Relaxed surfaces of Te5Ca7Sb4Cd4 (P-3m1)

Miller indices refer to the conventional cell with roughly a = 4.6 Å, c = 33.7 Å. A slab's termination, or an adsorbate's site, needn't be the most stable one. Unless it was free, the lattice is the bulk crystal's, which may come from another functional.

A (0001) slab (7 Ca, 4 Cd, 4 Sb and 5 Te atoms), relaxed in r2SCAN+rVV10 with the first 14 atoms held:
20
Lattice="4.5684 0 0 -2.2842 3.9563 0 0 0 46.7467" pbc="T T F"
Sb 2.284 1.319 12.198
Cd 0 2.638 13.256
Cd 2.284 1.319 15.176
Sb 0 2.638 16.233
Ca 0 0 18.048
Te 2.284 1.319 19.92
Ca 0 0 21.798
Te 0 2.638 23.595
Ca 2.284 1.319 25.401
Te 0 0 27.206
Ca 0 2.638 29.012
Te 2.284 1.319 30.818
Ca 0 0 32.615
Te 0 2.638 34.493
Cd 2.284 1.319 7.795
Sb 0 2.638 8.457
Ca 0 0 10.388
Ca 0 0 36.368
Sb 2.284 1.319 38.3
Cd 0 2.638 38.962

A (01-16) slab (28 Ca, 16 Cd, 16 Sb and 20 Te atoms), relaxed in r2SCAN+rVV10 with the first 40 atoms held:
80
Lattice="4.5684 0 0 0 41.178 0 0 0 29.3077" pbc="T T F"
Sb 2.284 13.024 11.929
Ca 0 24.572 11.852
Sb 2.284 8.207 12.099
Cd 2.284 21.465 12.429
Cd 0 19.135 12.459
Te 0 27.621 12.928
Ca 2.284 29.917 12.922
Ca 2.284 16.028 13.037
Te 0 32.145 12.964
Ca 2.284 34.381 13.001
Te 0 36.616 13.037
Te 0 4.434 13.147
Ca 2.284 38.852 13.074
Te 0 41.088 13.111
Ca 2.284 2.139 13.152
Cd 2.284 10.59 13.645
Cd 0 12.92 13.616
Sb 2.284 23.848 13.976
Sb 2.284 19.031 14.146
Ca 0 7.484 14.223
Ca 2.284 26.852 15.084
Sb 0 15.304 15.162
Sb 0 10.487 15.332
Cd 2.284 21.416 15.692
Cd 0 23.745 15.662
Te 2.284 29.902 16.16
Ca 0 32.197 16.155
Te 2.284 34.426 16.197
Ca 0 36.662 16.233
Te 2.284 2.191 16.343
Ca 0 18.308 16.27
Te 2.284 38.897 16.27
Ca 0 41.133 16.307
Ca 0 4.419 16.385
Te 2.284 6.714 16.38
Cd 2.284 15.201 16.849
Cd 0 12.871 16.878
Sb 0 26.129 17.208
Sb 0 21.312 17.379
Ca 2.284 9.764 17.456
Sb 2.284 19.513 7.104
Sb 0 10.76 8.331
Cd 0 19.698 8.614
Ca 2.284 22.303 8.852
Cd 2.284 17.764 9.362
Te 2.284 25.374 9.683
Te 2.284 29.952 9.702
Cd 2.284 11.037 9.84
Ca 0 27.745 9.819
Te 2.284 34.465 9.775
Ca 0 32.248 9.884
Te 2.284 38.996 9.857
Ca 0 0.154 10.04
Te 2.284 2.338 10.023
Ca 0 13.608 9.961
Ca 0 36.77 9.961
Cd 0 9.121 10.645
Sb 0 16.741 10.739
Sb 0 21.567 10.796
Ca 2.284 5.136 11.192
Ca 0 29.2 18.116
Sb 2.284 12.768 18.512
Sb 2.284 17.595 18.569
Cd 2.284 25.215 18.663
Ca 2.284 20.728 19.347
Te 0 31.998 19.284
Ca 2.284 34.182 19.268
Ca 2.284 38.744 19.346
Ca 2.284 2.088 19.423
Ca 2.284 6.591 19.489
Cd 0 23.299 19.468
Te 0 36.518 19.451
Te 0 41.049 19.533
Te 0 4.384 19.606
Te 0 8.962 19.625
Cd 0 16.571 19.946
Ca 0 12.032 20.455
Cd 2.284 14.638 20.694
Sb 2.284 23.576 20.977
Sb 0 14.822 22.203

A (10-18) slab (28 Ca, 16 Cd, 16 Sb and 20 Te atoms), relaxed in r2SCAN+rVV10 with the first 40 atoms held:
80
Lattice="4.5684 0 0 0 46.1941 0 0 0 29.0493" pbc="T T F"
Te 0 41.596 11.716
Sb 2.284 21.033 12.289
Ca 2.284 28.701 12.26
Ca 0 38.473 12.4
Cd 0 19.36 12.526
Ca 0 23.259 12.572
Sb 2.284 10.028 12.801
Te 2.284 25.526 12.894
Cd 0 8.354 13.037
Ca 0 12.254 13.084
Cd 0 16.154 13.131
Te 0 35.351 13.084
Te 2.284 45.177 13.273
Sb 2.284 14.48 13.367
Ca 0 1.249 13.595
Cd 0 5.148 13.642
Ca 0 32.229 13.768
Sb 2.284 3.475 13.879
Ca 2.284 42.001 13.908
Te 0 29.106 14.452
Te 2.284 38.885 14.598
Ca 0 25.99 15.142
Sb 0 18.322 15.171
Ca 2.284 35.763 15.281
Cd 2.284 16.649 15.407
Ca 2.284 20.548 15.454
Sb 0 7.317 15.682
Te 0 22.815 15.776
Cd 2.284 5.644 15.918
Ca 2.284 9.543 15.966
Cd 2.284 13.443 16.013
Te 2.284 32.64 15.966
Sb 0 11.769 16.249
Te 0 42.466 16.155
Cd 2.284 2.438 16.524
Ca 2.284 44.733 16.477
Ca 2.284 29.518 16.65
Sb 0 0.764 16.76
Ca 0 39.29 16.789
Te 2.284 26.395 17.333
Te 2.284 4.092 7.631
Sb 2.284 8.737 7.808
Ca 0 6.225 7.903
Cd 0 10.269 8.263
Ca 2.284 1.085 8.501
Te 2.284 44.135 8.832
Sb 0 12.778 9.613
Ca 2.284 41.144 9.762
Cd 2.284 11.213 10.245
Ca 2.284 14.883 10.277
Sb 0 17.157 10.328
Te 2.284 37.981 10.271
Te 0 1.658 10.473
Cd 2.284 7.954 10.54
Cd 2.284 18.725 10.639
Ca 2.284 4.056 10.742
Ca 0 44.681 10.942
Sb 0 6.258 11.037
Ca 2.284 34.945 11.126
Te 2.284 31.771 11.593
Te 0 36.221 17.456
Ca 0 33.047 17.923
Sb 2.284 15.539 18.013
Ca 2.284 23.31 18.108
Ca 0 17.741 18.307
Cd 0 3.072 18.41
Cd 0 13.843 18.51
Te 2.284 20.139 18.577
Sb 2.284 4.64 18.722
Ca 0 6.914 18.772
Cd 0 10.584 18.805
Te 0 30.01 18.779
Ca 0 26.847 19.287
Sb 2.284 9.019 19.436
Te 0 23.857 20.217
Ca 0 20.712 20.548
Cd 2.284 11.528 20.786
Ca 2.284 15.573 21.146
Sb 0 13.06 21.242
Te 0 17.706 21.419

A (11-20) slab (35 Ca, 20 Cd, 20 Sb and 25 Te atoms), relaxed in r2SCAN+rVV10 with the first 20 atoms held:
100
Lattice="7.9127 0 0 0 33.6471 0 0 0 24.1568" pbc="T T F"
Te 0 0 12.078
Ca 2.638 1.805 12.078
Te 5.275 3.612 12.078
Ca 0 5.408 12.078
Te 2.638 7.287 12.078
Ca 0 9.158 12.078
Sb 5.275 10.974 12.078
Cd 2.638 12.03 12.078
Cd 5.275 13.951 12.078
Sb 2.638 15.008 12.078
Ca 0 16.824 12.078
Sb 5.275 18.639 12.078
Cd 2.638 19.696 12.078
Cd 5.275 21.617 12.078
Sb 2.638 22.673 12.078
Ca 0 24.489 12.078
Te 5.275 26.36 12.078
Ca 0 28.239 12.078
Te 2.638 30.035 12.078
Ca 5.275 31.842 12.078
Sb 2.511 14.925 7.13
Sb 5.401 18.722 7.13
Sb 5.252 11.09 7.172
Sb 2.661 22.557 7.172
Te 0 0 7.519
Te 5.108 3.579 7.54
Te 2.804 30.068 7.54
Te 2.139 7.247 7.561
Cd 5.092 13.91 7.631
Cd 2.821 19.737 7.631
Te 5.774 26.4 7.561
Cd 2.677 12.121 7.652
Ca 0 16.824 7.654
Cd 5.236 21.526 7.652
Ca 2.562 1.789 7.802
Ca 5.351 31.858 7.802
Ca 7.619 5.358 7.916
Ca 7.755 9.233 7.854
Ca 0.158 24.414 7.854
Ca 0.294 28.289 7.916
Ca 3.732 9.221 9.605
Ca 3.956 16.824 9.564
Ca 4.181 24.426 9.605
Ca 6.547 1.788 9.745
Ca 3.805 5.414 9.723
Cd 6.37 11.975 9.66
Cd 1.401 14.158 9.663
Cd 6.511 19.49 9.663
Cd 1.542 21.673 9.66
Ca 4.108 28.234 9.723
Ca 1.366 31.859 9.745
Sb 1.182 11.115 9.817
Sb 6.588 15.021 9.763
Sb 1.324 18.626 9.763
Sb 6.73 22.532 9.817
Te 3.956 0 9.853
Te 1.24 3.583 9.877
Te 6.352 7.348 9.883
Te 1.561 26.299 9.883
Te 6.673 30.065 9.877
Te 3.956 0 14.304
Te 1.24 3.583 14.28
Te 6.352 7.348 14.274
Sb 1.182 11.115 14.34
Sb 6.73 22.532 14.34
Te 1.561 26.299 14.274
Te 6.673 30.065 14.28
Ca 6.547 1.788 14.411
Ca 3.805 5.414 14.434
Sb 6.588 15.021 14.394
Sb 1.324 18.626 14.394
Ca 4.108 28.234 14.434
Ca 1.366 31.859 14.411
Cd 6.37 11.975 14.496
Cd 1.401 14.158 14.494
Cd 6.511 19.49 14.494
Cd 1.542 21.673 14.496
Ca 3.732 9.221 14.552
Ca 3.956 16.824 14.593
Ca 4.181 24.426 14.552
Ca 7.619 5.358 16.24
Ca 0.294 28.289 16.24
Ca 7.755 9.233 16.303
Ca 0.158 24.414 16.303
Ca 2.562 1.789 16.355
Ca 5.351 31.858 16.355
Cd 2.677 12.121 16.505
Cd 5.092 13.91 16.525
Ca 0 16.824 16.503
Cd 2.821 19.737 16.525
Cd 5.236 21.526 16.505
Te 0 0 16.637
Te 5.108 3.579 16.616
Te 2.139 7.247 16.596
Te 5.774 26.4 16.596
Te 2.804 30.068 16.616
Sb 5.252 11.09 16.984
Sb 2.511 14.925 17.026
Sb 5.401 18.722 17.026
Sb 2.661 22.557 16.984
